Relaxed point defects in ZnTiO3 (R3c)

Each is one defect in a periodic cell, named by the atoms that it adds and removes. Nearby atoms may have rearranged, and its site needn't be the most stable one. Unless it was free, the lattice is the bulk crystal's, which may come from another functional.

Al in place of one Ti atom (AlO48Ti15Zn16, charge +1), loosely relaxed in r2SCAN:
80
Lattice="-5.0826 -8.8034 0 -10.1652 0 0 -5.0826 -2.9345 -9.1681" pbc="T T T"
Zn -7.72 -7.354 -9.156
Zn -12.72 -7.334 -9.151
Zn -10.15 -2.961 -9.149
Ti -15.35 -6.045 -8.521
Ti -17.762 -10.288 -8.419
Ti -12.705 -10.247 -8.436
Ti -10.201 -5.859 -8.415
O -12.063 -8.715 -7.578
O -6.794 -6.094 -7.596
O -9.494 -4.347 -7.559
O -14.331 -10.468 -7.54
O -9.265 -10.478 -7.546
O -17.155 -8.782 -7.535
O -14.296 -7.21 -7.535
O -9.212 -7.186 -7.541
O -11.837 -6.013 -7.535
O -11.708 -2.804 -7.528
O -6.559 -2.699 -7.548
O -14.798 -4.473 -7.196
Zn -7.567 -4.344 -6.972
Zn -10.183 -8.783 -6.86
Zn -15.26 -8.833 -6.841
Zn -12.688 -4.381 -6.729
Al -4.945 -2.698 -6.245
Ti -12.721 -7.343 -6.132
Ti -7.623 -7.32 -6.13
Ti -10.12 -2.953 -6.143
O -5.533 -4.449 -5.956
O -16.147 -7.546 -5.273
O -11.072 -7.549 -5.273
O -8.4 -3.174 -5.298
O -13.555 -3.088 -5.285
O -15.849 -10.25 -5.246
O -10.767 -10.217 -5.242
O -13.677 -8.675 -5.243
O -8.594 -8.626 -5.235
O -13.31 -5.84 -5.214
O -8.232 -5.772 -5.24
O -11.082 -4.253 -5.225
Zn -17.767 -10.256 -4.608
Zn -15.22 -5.908 -4.556
Zn -10.187 -5.922 -4.603
Zn -7.566 -1.474 -4.606
Ti -10.183 -8.849 -3.867
Ti -12.73 -4.339 -3.856
Ti -15.238 -8.816 -3.847
Ti -7.792 -4.388 -3.784
O -6.606 -5.674 -3.092
O -6.713 -9.001 -2.968
O -14.603 -7.286 -2.971
O -9.514 -7.249 -2.983
O -11.722 -5.696 -2.963
O -4.202 -4.564 -2.985
O -6.972 -2.9 -3.003
O -11.806 -8.988 -2.935
O -9.318 -4.533 -2.879
O -12.065 -2.871 -2.925
O -9.167 -1.323 -2.949
O -4.095 -1.297 -2.936
Zn -12.719 -7.31 -2.332
Zn -7.605 -7.316 -2.338
Zn -10.213 -2.86 -2.256
Zn -5.108 -2.908 -2.278
Ti -10.196 -5.948 -1.577
Ti -5.082 -5.83 -1.577
Ti -2.571 -1.461 -1.543
Ti -7.649 -1.448 -1.534
O -8.267 -8.748 -0.654
O -11.178 -7.232 -0.664
O -6.126 -7.142 -0.745
O -13.635 -6.08 -0.686
O -8.561 -6.043 -0.691
O -5.754 -4.339 -0.676
O -3.553 -2.776 -0.671
O -6.006 -1.66 -0.678
O -13.411 -8.784 -0.623
O -10.874 -4.39 -0.645
O -8.651 -2.761 -0.589
O -11.066 -1.646 -0.625
Zn -5.158 -8.731 -0.064

Al in place of one Ti atom (AlO48Ti15Zn16, charge +3), loosely relaxed in r2SCAN:
80
Lattice="-5.0826 -8.8034 0 -10.1652 0 0 -5.0826 -2.9345 -9.1681" pbc="T T T"
Zn -15.24 -11.703 -9.151
Zn -12.708 -7.328 -9.163
Zn -7.65 -7.298 -9.147
Ti -10.161 -5.827 -8.462
Ti -12.665 -10.291 -8.423
Ti -17.777 -10.241 -8.444
Ti -15.253 -5.875 -8.408
O -14.241 -7.215 -7.565
O -9.111 -7.119 -7.572
O -11.799 -6.071 -7.556
O -14.521 -4.36 -7.588
O -11.706 -2.781 -7.585
O -6.53 -2.808 -7.602
O -14.316 -10.47 -7.542
O -9.258 -10.42 -7.513
O -12.005 -8.796 -7.513
O -17.134 -8.734 -7.533
O -6.684 -5.989 -7.454
O -9.504 -4.333 -7.542
Zn -10.094 -8.707 -6.981
Zn -15.246 -8.81 -6.868
Zn -7.641 -4.317 -6.879
Zn -12.649 -4.43 -6.822
Al -4.89 -2.985 -6.56
Ti -10.167 -2.905 -6.156
Ti -12.716 -7.389 -6.149
Ti -7.604 -7.304 -6.132
O -13.576 -3.191 -5.397
O -15.923 -10.203 -5.271
O -13.695 -8.682 -5.264
O -8.677 -8.686 -5.283
O -11.037 -7.635 -5.272
O -13.367 -5.858 -5.271
O -11.154 -4.271 -5.293
O -16.147 -7.5 -5.246
O -8.26 -5.784 -5.227
O -6.096 -3.89 -5.215
O -8.558 -3.111 -5.225
O -5.872 -2.425 -5.102
Zn -12.755 -1.518 -4.67
Zn -10.203 -5.878 -4.627
Zn -7.691 -1.484 -4.479
Zn -15.186 -5.93 -4.445
Ti -12.709 -4.381 -3.882
Ti -15.287 -8.809 -3.847
Ti -10.072 -8.671 -3.789
Ti -7.722 -4.404 -3.782
O -11.781 -9.068 -3.075
O -6.732 -8.974 -2.96
O -11.709 -5.745 -3.009
O -6.596 -5.702 -3.045
O -4.188 -4.581 -2.991
O -12.069 -2.877 -3.013
O -9.187 -1.32 -2.969
O -4.096 -1.32 -3.02
O -14.579 -7.303 -2.947
O -9.462 -7.242 -2.916
O -9.323 -4.568 -2.915
O -7.034 -2.942 -2.843
Zn -5.103 -2.913 -2.352
Zn -12.681 -7.375 -2.324
Zn -7.566 -7.285 -2.238
Zn -10.204 -2.895 -2.245
Ti -2.582 -1.455 -1.589
Ti -10.19 -5.824 -1.513
Ti -5.045 -5.825 -1.543
Ti -7.613 -1.491 -1.532
O -8.273 -8.751 -0.666
O -13.352 -8.712 -0.717
O -11.171 -7.182 -0.689
O -6.083 -7.161 -0.707
O -13.616 -6.029 -0.65
O -8.527 -6.043 -0.658
O -5.736 -4.341 -0.653
O -8.633 -2.777 -0.659
O -3.555 -2.775 -0.71
O -11.087 -1.687 -0.705
O -5.983 -1.625 -0.659
O -10.853 -4.338 -0.624
Zn -15.261 -8.809 -0.252

Al in place of one Ti atom (AlO48Ti15Zn16, charge +2, atomic moments summing to 0.9 μB), loosely relaxed in r2SCAN:
80
Lattice="-5.0826 -8.8034 0 -10.1652 0 0 -5.0826 -2.9345 -9.1681" pbc="T T T"
Zn -15.233 -11.705 -9.156
Zn -12.703 -7.334 -9.159
Zn -7.653 -7.296 -9.157
Ti -10.167 -5.821 -8.461
Ti -12.667 -10.286 -8.423
Ti -17.771 -10.244 -8.445
Ti -15.247 -5.883 -8.413
O -14.244 -7.209 -7.551
O -9.112 -7.112 -7.573
O -14.518 -4.361 -7.589
O -9.509 -4.324 -7.553
O -11.713 -2.764 -7.568
O -6.522 -2.807 -7.596
O -14.308 -10.467 -7.539
O -9.256 -10.403 -7.514
O -12.006 -8.792 -7.52
O -17.133 -8.729 -7.536
O -11.782 -6.076 -7.542
O -6.681 -5.98 -7.456
Zn -10.099 -8.693 -6.992
Zn -15.244 -8.814 -6.875
Zn -7.644 -4.316 -6.898
Zn -12.644 -4.433 -6.842
Al -4.87 -2.979 -6.579
Ti -10.172 -2.909 -6.153
Ti -12.725 -7.384 -6.144
Ti -7.605 -7.303 -6.137
O -13.587 -3.183 -5.395
O -15.922 -10.212 -5.261
O -13.692 -8.691 -5.263
O -8.669 -8.674 -5.281
O -11.035 -7.634 -5.277
O -13.362 -5.867 -5.259
O -11.153 -4.268 -5.292
O -16.15 -7.502 -5.248
O -8.262 -5.785 -5.227
O -6.091 -3.892 -5.203
O -8.549 -3.119 -5.236
O -5.859 -2.448 -5.111
Zn -12.763 -1.518 -4.672
Zn -10.208 -5.875 -4.625
Zn -7.699 -1.482 -4.458
Zn -15.183 -5.943 -4.442
Ti -12.711 -4.388 -3.881
Ti -15.289 -8.814 -3.847
Ti -10.078 -8.664 -3.79
Ti -7.733 -4.402 -3.779
O -11.777 -9.058 -3.075
O -6.734 -8.976 -2.96
O -11.714 -5.735 -3
O -6.606 -5.697 -3.041
O -4.198 -4.579 -3
O -12.082 -2.881 -3.011
O -9.197 -1.313 -2.95
O -4.103 -1.319 -3.03
O -14.587 -7.307 -2.949
O -9.462 -7.236 -2.919
O -9.326 -4.567 -2.911
O -7.038 -2.934 -2.857
Zn -12.683 -7.373 -2.333
Zn -10.216 -2.896 -2.261
Zn -5.106 -2.911 -2.339
Zn -7.56 -7.289 -2.24
Ti -2.574 -1.458 -1.587
Ti -10.184 -5.829 -1.508
Ti -5.047 -5.825 -1.541
Ti -7.629 -1.496 -1.519
O -8.264 -8.755 -0.668
O -13.353 -8.723 -0.701
O -11.166 -7.187 -0.688
O -6.077 -7.162 -0.707
O -13.609 -6.031 -0.661
O -8.529 -6.048 -0.657
O -5.733 -4.347 -0.654
O -3.551 -2.773 -0.71
O -11.084 -1.69 -0.706
O -5.981 -1.628 -0.667
O -10.848 -4.342 -0.616
O -8.623 -2.785 -0.647
Zn -15.265 -8.812 -0.25

Al in place of one Ti atom (AlO114Ti37Zn38, charge -1), relaxed in r2SCAN:
190
Lattice="7.6239 10.2706 4.584 12.7066 -1.4672 -4.584 -5.0826 11.7378 -4.584" pbc="T T T"
Zn 7.626 10.27 -9.129
O 8.227 8.866 -7.505
O 6.107 10.451 -7.505
O 8.539 11.495 -7.505
Zn 5.132 8.818 -6.839
Zn 10.128 8.839 -6.839
Zn 7.611 13.154 -6.84
Al 7.624 10.27 -6.199
Ti 10.165 5.865 -6.144
Ti 2.539 10.272 -6.145
Ti 10.168 14.672 -6.144
O 12.053 2.978 -5.269
O 9.178 4.534 -5.274
O 6.719 5.68 -5.277
O 11.808 5.669 -5.273
O 4.421 7.372 -5.275
O 9.504 7.353 -5.251
O 1.549 8.949 -5.272
O 11.737 8.945 -5.274
O 6.607 8.989 -5.282
O 9.244 10.03 -5.283
O -0.904 10.082 -5.27
O 4.159 10.102 -5.253
O 1.881 11.793 -5.274
O 7.024 11.793 -5.282
O 12.053 11.781 -5.276
O 4.103 13.35 -5.276
O 9.212 13.357 -5.251
O 6.717 14.494 -5.275
O 11.816 14.483 -5.275
O 9.518 16.193 -5.272
O 11.727 17.751 -5.269
Zn 10.16 2.924 -4.584
Zn 2.543 7.346 -4.58
Zn 12.698 7.331 -4.58
Zn 7.594 7.389 -4.642
Zn -0.004 11.747 -4.584
Zn 5.144 11.736 -4.641
Zn 10.135 11.685 -4.64
Zn 7.633 16.134 -4.58
Zn 12.718 16.138 -4.584
Ti 7.623 4.415 -3.86
Ti 12.712 4.39 -3.852
Ti -0.013 8.803 -3.852
Ti 5.133 8.819 -3.886
Ti 10.126 8.838 -3.886
Ti 2.553 13.198 -3.86
Ti 7.612 13.154 -3.885
Ti 12.694 13.197 -3.86
Ti 10.172 17.617 -3.852
Ti 10.18 -0.013 -3.833
Ti -2.559 13.198 -3.834
Ti 15.251 17.625 -3.833
O 8.527 -0.191 -2.976
O 5.735 1.515 -2.979
O 10.811 1.526 -2.985
O 3.525 3.079 -2.977
O 8.605 3.087 -2.981
O 13.68 3.057 -2.967
O 5.982 4.215 -2.982
O 11.068 4.219 -2.983
O 3.195 5.911 -2.977
O 8.276 5.919 -2.978
O 13.362 5.909 -2.977
O 0.979 7.482 -2.977
O 6.075 7.481 -2.973
O 11.158 7.493 -2.989
O -1.649 8.634 -2.967
O 3.453 8.6 -2.989
O 8.522 8.612 -2.959
O 13.615 8.615 -2.977
O 0.661 10.315 -2.984
O 5.738 10.323 -2.96
O 10.816 10.324 -2.973
O 15.902 10.316 -2.977
O -1.541 11.883 -2.984
O 3.53 11.882 -2.978
O 8.613 11.878 -2.96
O 13.691 11.876 -2.983
O 0.913 13.014 -2.981
O 5.983 13.008 -2.973
O 11.067 13.011 -2.977
O 16.152 13.012 -2.979
O -1.887 14.719 -2.976
O 3.201 14.721 -2.983
O 8.263 14.719 -2.989
O 13.356 14.711 -2.981
O 0.987 16.285 -2.979
O 6.064 16.287 -2.977
O 11.144 16.279 -2.984
O 16.234 16.284 -2.976
O 3.447 17.417 -2.977
O 8.532 17.421 -2.977
O 13.604 17.403 -2.984
O 10.844 19.121 -2.968
Zn 7.626 1.474 -2.297
Zn 0.004 5.867 -2.286
Zn 5.085 5.877 -2.292
Zn 10.171 5.889 -2.311
Zn 15.247 5.873 -2.287
Zn 2.556 10.256 -2.31
Zn 7.624 10.271 -2.289
Zn 12.698 10.269 -2.292
Zn 0.005 14.668 -2.297
Zn 5.089 14.666 -2.292
Zn 10.145 14.667 -2.31
Zn 15.241 14.67 -2.297
Zn 7.621 19.071 -2.286
Ti -0.003 2.929 -1.56
Ti 5.082 2.936 -1.563
Ti 10.168 2.944 -1.567
Ti 2.548 7.342 -1.574
Ti 7.624 7.337 -1.573
Ti 12.697 7.338 -1.574
Ti 17.795 7.335 -1.56
Ti 0.008 11.729 -1.567
Ti 5.084 11.735 -1.573
Ti 10.163 11.736 -1.572
Ti 15.246 11.735 -1.563
Ti 2.544 16.138 -1.563
Ti 7.627 16.129 -1.574
Ti 12.696 16.135 -1.567
Ti 5.08 20.545 -1.561
O 1.885 0.046 -0.675
O 4.095 1.618 -0.687
O 1.63 2.738 -0.671
O 6.723 2.748 -0.689
O 4.429 4.45 -0.683
O 9.511 4.459 -0.689
O 1.564 6.01 -0.687
O 6.638 6.013 -0.686
O 11.726 6.014 -0.684
O 4.182 7.146 -0.684
O 9.265 7.145 -0.687
O 14.345 7.151 -0.688
O 1.888 8.847 -0.684
O 17.146 8.845 -0.669
O 6.972 8.85 -0.678
O 12.052 8.851 -0.683
O 4.098 10.413 -0.687
O 9.181 10.415 -0.678
O 14.263 10.412 -0.683
O 19.35 10.41 -0.674
O 1.649 11.543 -0.69
O 6.721 11.546 -0.679
O 11.805 11.545 -0.686
O 16.883 11.54 -0.689
O 4.432 13.253 -0.685
O 9.512 13.253 -0.686
O 14.59 13.25 -0.688
O 1.562 14.813 -0.689
O 6.641 14.814 -0.684
O 11.715 14.81 -0.689
O 4.183 15.948 -0.684
O 9.261 15.951 -0.684
O 6.967 17.65 -0.687
O 1.897 17.653 -0.688
O 4.099 19.228 -0.67
O 1.642 20.354 -0.676
Zn 2.54 4.398 0.006
Zn 7.624 4.405 -0.002
Zn 5.083 8.804 -0.001
Zn 10.165 8.802 -0.002
Zn 15.252 8.802 0.006
Zn 2.545 13.203 -0.002
Zn 7.625 13.204 -0.002
Zn 12.703 13.203 -0.001
Zn 5.081 17.61 0.006
Ti 5.083 5.871 0.728
Ti 10.164 5.869 0.723
Ti 2.542 10.27 0.724
Ti 7.623 10.27 0.731
Ti 12.704 10.27 0.728
Ti 5.084 14.67 0.728
Ti 10.164 14.671 0.724
O 3.445 5.683 1.601
O 5.741 7.384 1.61
O 10.816 7.385 1.609
O 3.531 8.949 1.609
O 8.609 8.947 1.612
O 13.688 8.945 1.601
O 5.986 10.081 1.612
O 11.066 10.083 1.61
O 8.279 11.784 1.612
O 6.067 13.345 1.61
O 8.527 14.477 1.609
O 5.741 16.184 1.601
Zn 7.628 7.333 2.301
Zn 5.078 11.736 2.301
Zn 10.166 11.742 2.301

Al in place of one Ti atom (AlO114Ti37Zn38, atomic moments summing to 0.9 μB), relaxed in r2SCAN:
190
Lattice="7.6239 10.2706 4.584 12.7066 -1.4672 -4.584 -5.0826 11.7378 -4.584" pbc="T T T"
Zn 7.62 10.269 -9.145
O 8.235 8.87 -7.509
O 6.109 10.437 -7.516
O 8.528 11.5 -7.509
Zn 5.128 8.822 -6.828
Zn 10.13 8.834 -6.841
Zn 7.607 13.162 -6.831
Al 7.629 10.277 -6.23
Ti 10.164 5.866 -6.141
Ti 2.536 10.274 -6.142
Ti 10.167 14.673 -6.143
O 12.05 2.982 -5.268
O 9.177 4.538 -5.271
O 6.719 5.686 -5.273
O 11.806 5.672 -5.268
O 4.426 7.39 -5.28
O 1.552 8.948 -5.27
O 11.724 8.946 -5.276
O 6.613 8.995 -5.298
O 9.235 10.036 -5.287
O -0.904 10.083 -5.267
O 1.88 11.792 -5.272
O 7.015 11.791 -5.299
O 12.045 11.784 -5.273
O 4.101 13.349 -5.273
O 9.203 13.354 -5.25
O 6.72 14.49 -5.274
O 11.81 14.485 -5.271
O 9.515 16.193 -5.269
O 11.724 17.751 -5.267
O 9.502 7.358 -5.25
O 4.163 10.101 -5.249
Zn 10.159 2.926 -4.582
Zn 2.542 7.343 -4.577
Zn 12.695 7.336 -4.575
Zn 7.595 7.388 -4.638
Zn -0.007 11.749 -4.582
Zn 5.14 11.739 -4.634
Zn 10.133 11.686 -4.631
Zn 7.629 16.138 -4.577
Zn 12.717 16.14 -4.582
Ti 7.622 4.416 -3.856
Ti 5.115 8.823 -3.871
Ti 10.127 8.832 -3.879
Ti 2.552 13.201 -3.856
Ti 7.619 13.165 -3.876
Ti 12.694 13.198 -3.857
Ti 10.178 -0.008 -3.836
Ti 12.707 4.391 -3.849
Ti -0.014 8.807 -3.85
Ti -2.56 13.198 -3.834
Ti 10.173 17.617 -3.85
Ti 15.25 17.625 -3.833
O 8.532 -0.191 -2.97
O 5.735 1.515 -2.975
O 10.812 1.524 -2.981
O 13.675 3.05 -2.968
O 3.525 3.081 -2.976
O 8.606 3.087 -2.977
O 5.981 4.216 -2.978
O 11.066 4.217 -2.979
O 3.197 5.918 -2.978
O 8.275 5.923 -2.975
O 13.361 5.91 -2.974
O 0.982 7.483 -2.978
O 6.075 7.484 -2.983
O 11.156 7.493 -2.987
O -1.651 8.637 -2.965
O 3.451 8.606 -2.984
O 8.52 8.616 -2.96
O 13.611 8.615 -2.974
O 0.659 10.318 -2.98
O 5.744 10.322 -2.964
O 10.813 10.324 -2.975
O 15.9 10.318 -2.975
O -1.547 11.883 -2.982
O 3.533 11.88 -2.978
O 8.61 11.876 -2.965
O 13.689 11.879 -2.979
O 0.91 13.014 -2.976
O 5.983 13.007 -2.98
O 11.063 13.012 -2.976
O 16.152 13.013 -2.975
O -1.891 14.716 -2.971
O 3.199 14.722 -2.978
O 8.265 14.717 -2.985
O 13.355 14.716 -2.978
O 0.984 16.285 -2.977
O 6.066 16.284 -2.977
O 11.146 16.28 -2.981
O 16.232 16.286 -2.973
O 3.445 17.417 -2.974
O 8.533 17.421 -2.975
O 13.604 17.411 -2.979
O 10.853 19.123 -2.966
Zn 7.624 1.476 -2.293
Zn 0.004 5.87 -2.285
Zn 5.085 5.878 -2.288
Zn 10.17 5.888 -2.306
Zn 15.244 5.874 -2.284
Zn 2.55 10.262 -2.301
Zn 7.626 10.273 -2.274
Zn 12.698 10.27 -2.289
Zn 0.004 14.669 -2.293
Zn 5.086 14.668 -2.288
Zn 10.148 14.669 -2.303
Zn 15.242 14.67 -2.294
Zn 7.619 19.072 -2.285
Ti -0.004 2.932 -1.558
Ti 5.082 2.937 -1.56
Ti 10.163 2.945 -1.563
Ti 2.543 7.341 -1.566
Ti 7.625 7.338 -1.57
Ti 12.697 7.338 -1.568
Ti 17.791 7.336 -1.559
Ti 0.004 11.734 -1.565
Ti 5.08 11.738 -1.568
Ti 10.166 11.739 -1.569
Ti 15.244 11.737 -1.559
Ti 2.542 16.139 -1.559
Ti 7.624 16.133 -1.569
Ti 12.701 16.135 -1.568
Ti 5.079 20.545 -1.559
O 1.88 0.049 -0.673
O 4.09 1.62 -0.683
O 1.627 2.738 -0.667
O 6.721 2.748 -0.684
O 4.425 4.453 -0.681
O 9.509 4.458 -0.685
O 1.559 6.01 -0.683
O 6.634 6.016 -0.685
O 11.723 6.015 -0.681
O 4.179 7.148 -0.682
O 9.263 7.147 -0.684
O 14.346 7.149 -0.683
O 1.883 8.849 -0.682
O 17.144 8.848 -0.669
O 6.969 8.854 -0.681
O 12.051 8.852 -0.68
O 4.096 10.414 -0.685
O 9.179 10.416 -0.68
O 14.262 10.413 -0.68
O 19.346 10.411 -0.674
O 1.642 11.545 -0.685
O 6.719 11.548 -0.678
O 11.804 11.546 -0.683
O 16.882 11.539 -0.682
O 4.43 13.256 -0.685
O 9.511 13.256 -0.685
O 14.59 13.254 -0.686
O 1.557 14.814 -0.685
O 6.639 14.816 -0.682
O 11.718 14.818 -0.685
O 4.181 15.95 -0.681
O 9.261 15.953 -0.683
O 1.895 17.657 -0.683
O 6.966 17.654 -0.685
O 4.096 19.23 -0.668
O 1.64 20.354 -0.675
Zn 2.537 4.396 0.008
Zn 7.622 4.407 0.002
Zn 5.082 8.805 0.003
Zn 10.164 8.805 0.002
Zn 15.253 8.804 0.006
Zn 2.543 13.205 0.002
Zn 7.624 13.205 0.002
Zn 12.704 13.204 0.003
Zn 5.08 17.612 0.008
Ti 5.08 5.871 0.731
Ti 10.163 5.871 0.728
Ti 2.539 10.271 0.728
Ti 7.622 10.272 0.734
Ti 12.704 10.27 0.732
Ti 5.083 14.674 0.732
Ti 10.163 14.673 0.728
O 3.438 5.68 1.605
O 5.737 7.384 1.613
O 10.815 7.387 1.612
O 3.529 8.948 1.61
O 8.608 8.947 1.613
O 13.695 8.942 1.604
O 5.985 10.082 1.615
O 11.067 10.083 1.614
O 8.278 11.786 1.614
O 6.067 13.347 1.612
O 8.527 14.479 1.612
O 5.74 16.19 1.604
Zn 7.625 7.334 2.302
Zn 5.076 11.738 2.302
Zn 10.165 11.744 2.302

One interstitial H atom (HO36Ti12Zn12, net moment 1 μB), relaxed in r2SCAN with the lattice free:
61
Lattice="0.0239 8.8119 0.004 -7.6526 4.3853 0.0213 -2.582 -1.4713 9.1875" pbc="T T T"
Zn -7.586 4.337 0.078
Zn -2.535 4.389 0.066
Ti -2.426 1.443 0.64
Ti -5.092 5.948 0.787
Ti -7.613 10.191 0.812
H -4.878 10.153 0.861
O -1.904 2.976 1.629
O -4.085 4.57 1.645
O -4.262 10.167 1.622
O -6.727 5.656 1.655
O -1.607 5.677 1.651
O -4.437 7.368 1.707
O -6.694 8.926 1.747
O -1.537 8.913 1.675
O -6.966 11.754 1.653
Zn -7.678 7.287 2.295
Zn -2.544 7.32 2.316
Zn -5.119 3.045 2.404
Ti -2.557 4.379 3.042
Ti -7.703 4.352 3.055
Ti -5.127 8.749 3.061
O -6.021 4.189 3.95
O -3.182 5.896 3.939
O -3.462 8.61 3.906
O -3.528 3.062 3.954
O -8.324 5.885 3.951
O -6.074 7.44 3.974
O -8.564 8.576 3.959
O -5.74 10.286 3.984
O -8.612 11.85 3.976
Zn -2.569 1.423 4.583
Zn -5.075 5.831 4.623
Zn -7.642 10.227 4.625
Ti -5.138 2.897 5.341
Ti -7.666 7.303 5.296
Ti -2.542 7.306 5.348
O -1.929 0.035 6.19
O -4.128 1.593 6.235
O -4.467 4.435 6.228
O -4.181 7.121 6.209
O -6.764 2.714 6.257
O -6.713 6.011 6.292
O -9.238 7.149 6.327
O -7 8.793 6.258
O -9.213 10.384 6.262
Zn -5.094 8.771 6.846
Zn -7.693 4.364 6.915
Zn -2.569 4.403 6.909
Ti -2.627 1.45 7.6
Ti -5.049 5.793 7.658
Ti -7.62 10.299 7.666
Zn -7.646 7.23 8.221
O -6.01 1.257 8.512
O -8.309 2.929 8.55
O -3.204 2.972 8.542
O -8.545 5.571 8.51
O -3.422 5.66 8.514
O -5.726 7.363 8.488
O -3.53 0.094 8.573
O -6.062 4.537 8.556
O -8.556 8.903 8.602

Sc in place of one Ti atom (O48ScTi15Zn16, charge +3), loosely relaxed in r2SCAN:
80
Lattice="-5.0826 -8.8034 0 -10.1652 0 0 -5.0826 -2.9345 -9.1681" pbc="T T T"
Zn -15.238 -11.707 -9.145
Zn -7.647 -7.293 -9.147
Ti -17.736 -10.209 -8.483
Ti -10.164 -5.824 -8.473
Ti -12.704 -10.282 -8.449
Ti -15.251 -5.894 -8.412
O -9.25 -10.251 -7.669
O -6.643 -2.824 -7.665
O -14.344 -10.471 -7.551
O -14.235 -7.237 -7.568
O -9.084 -7.091 -7.574
O -14.415 -4.445 -7.649
O -11.725 -2.767 -7.577
O -12.031 -8.794 -7.532
O -17.113 -8.707 -7.547
O -11.769 -6.11 -7.548
O -9.521 -4.322 -7.548
O -6.671 -5.974 -7.432
Zn -10.132 -8.63 -7.008
Zn -15.244 -8.814 -6.869
Zn -7.668 -4.329 -6.868
Zn -12.589 -4.452 -6.832
Sc -4.851 -2.921 -6.524
Ti -12.732 -7.385 -6.16
Ti -10.179 -2.912 -6.158
Ti -7.601 -7.306 -6.13
O -15.906 -10.194 -5.273
O -13.707 -8.677 -5.258
O -8.671 -8.691 -5.288
O -11.04 -7.67 -5.287
O -13.364 -5.86 -5.275
O -11.121 -4.3 -5.289
O -13.43 -3.172 -5.271
O -16.144 -7.497 -5.239
O -8.259 -5.792 -5.221
O -8.588 -3.117 -5.206
O -6.167 -3.843 -5.103
O -6.006 -2.393 -4.931
Zn -17.787 -10.266 -4.602
Zn -10.196 -5.913 -4.634
Zn -7.758 -1.48 -4.454
Zn -15.174 -5.934 -4.442
Ti -15.285 -8.798 -3.857
Ti -12.679 -4.364 -3.871
Ti -10.08 -8.695 -3.799
Ti -7.73 -4.424 -3.758
O -11.788 -9.086 -3.063
O -6.734 -8.99 -2.971
O -11.682 -5.776 -3.026
O -6.591 -5.722 -3.043
O -4.188 -4.587 -3.01
O -9.192 -1.322 -2.966
O -4.098 -1.335 -3.013
O -14.579 -7.312 -2.948
O -9.464 -7.263 -2.938
O -9.338 -4.578 -2.91
O -12.038 -2.897 -2.943
O -7.068 -2.991 -2.757
Zn -5.115 -2.93 -2.369
Zn -12.678 -7.374 -2.336
Zn -7.574 -7.301 -2.25
Zn -10.183 -2.899 -2.222
Ti -5.039 -5.822 -1.551
Ti -2.583 -1.466 -1.574
Ti -10.195 -5.822 -1.539
Ti -7.612 -1.494 -1.523
O -13.354 -8.708 -0.728
O -8.295 -8.744 -0.707
O -11.162 -7.194 -0.708
O -6.09 -7.156 -0.728
O -13.574 -6.005 -0.724
O -8.536 -6.043 -0.686
O -8.646 -2.799 -0.675
O -3.56 -2.775 -0.704
O -11.089 -1.678 -0.683
O -10.856 -4.345 -0.626
O -5.723 -4.348 -0.649
O -5.988 -1.626 -0.644
Zn -15.264 -8.792 -0.321
Zn -7.622 -4.405 -0.006

Sc in place of one Ti atom (O48ScTi15Zn16, charge +2, atomic moments summing to 0.9 μB), loosely relaxed in r2SCAN:
80
Lattice="-5.0826 -8.8034 0 -10.1652 0 0 -5.0826 -2.9345 -9.1681" pbc="T T T"
Zn -15.234 -11.712 -9.158
Zn -7.653 -7.291 -9.162
Ti -12.711 -10.278 -8.453
Ti -17.721 -10.212 -8.49
Ti -10.174 -5.824 -8.466
Ti -15.241 -5.907 -8.419
O -9.251 -10.234 -7.692
O -14.414 -4.446 -7.657
O -6.625 -2.82 -7.651
O -14.337 -10.473 -7.554
O -17.113 -8.703 -7.553
O -14.239 -7.233 -7.551
O -9.088 -7.087 -7.572
O -9.532 -4.313 -7.558
O -11.735 -2.752 -7.552
O -12.036 -8.797 -7.535
O -11.76 -6.119 -7.536
O -6.665 -5.961 -7.426
Zn -10.139 -8.619 -7.017
Zn -15.244 -8.822 -6.878
Zn -7.68 -4.327 -6.911
Zn -12.582 -4.46 -6.845
Sc -4.794 -2.913 -6.56
Ti -12.739 -7.385 -6.154
Ti -10.191 -2.923 -6.157
Ti -7.604 -7.305 -6.136
O -15.897 -10.217 -5.255
O -13.706 -8.688 -5.254
O -8.668 -8.689 -5.293
O -11.041 -7.668 -5.288
O -13.356 -5.87 -5.263
O -11.107 -4.295 -5.282
O -13.442 -3.17 -5.27
O -16.151 -7.513 -5.239
O -8.25 -5.782 -5.225
O -8.536 -3.121 -5.237
O -6.123 -3.769 -5.071
O -5.988 -2.395 -4.936
Zn -17.79 -10.269 -4.603
Zn -10.198 -5.91 -4.626
Zn -15.158 -5.979 -4.437
Zn -7.779 -1.469 -4.416
Ti -15.291 -8.813 -3.855
Ti -12.693 -4.36 -3.876
Ti -10.085 -8.684 -3.799
Ti -7.758 -4.417 -3.742
O -11.783 -9.079 -3.063
O -6.603 -5.703 -3.051
O -6.744 -8.994 -2.977
O -11.688 -5.759 -3.012
O -4.208 -4.583 -3.02
O -4.115 -1.342 -3.034
O -14.59 -7.323 -2.949
O -9.46 -7.253 -2.944
O -9.347 -4.58 -2.907
O -12.057 -2.899 -2.942
O -9.204 -1.32 -2.943
O -7.072 -2.977 -2.777
Zn -12.678 -7.374 -2.357
Zn -7.565 -7.297 -2.256
Zn -5.116 -2.921 -2.322
Zn -10.204 -2.902 -2.238
Ti -5.035 -5.824 -1.555
Ti -2.572 -1.468 -1.575
Ti -10.204 -5.828 -1.53
Ti -7.635 -1.502 -1.5
O -13.357 -8.722 -0.708
O -8.287 -8.749 -0.71
O -11.157 -7.204 -0.703
O -6.089 -7.152 -0.733
O -13.566 -6.012 -0.738
O -8.537 -6.049 -0.691
O -8.641 -2.814 -0.667
O -3.559 -2.769 -0.697
O -11.089 -1.678 -0.684
O -10.853 -4.353 -0.618
O -5.717 -4.357 -0.646
O -5.992 -1.635 -0.645
Zn -15.272 -8.788 -0.306
Zn -7.617 -4.412 -0.008
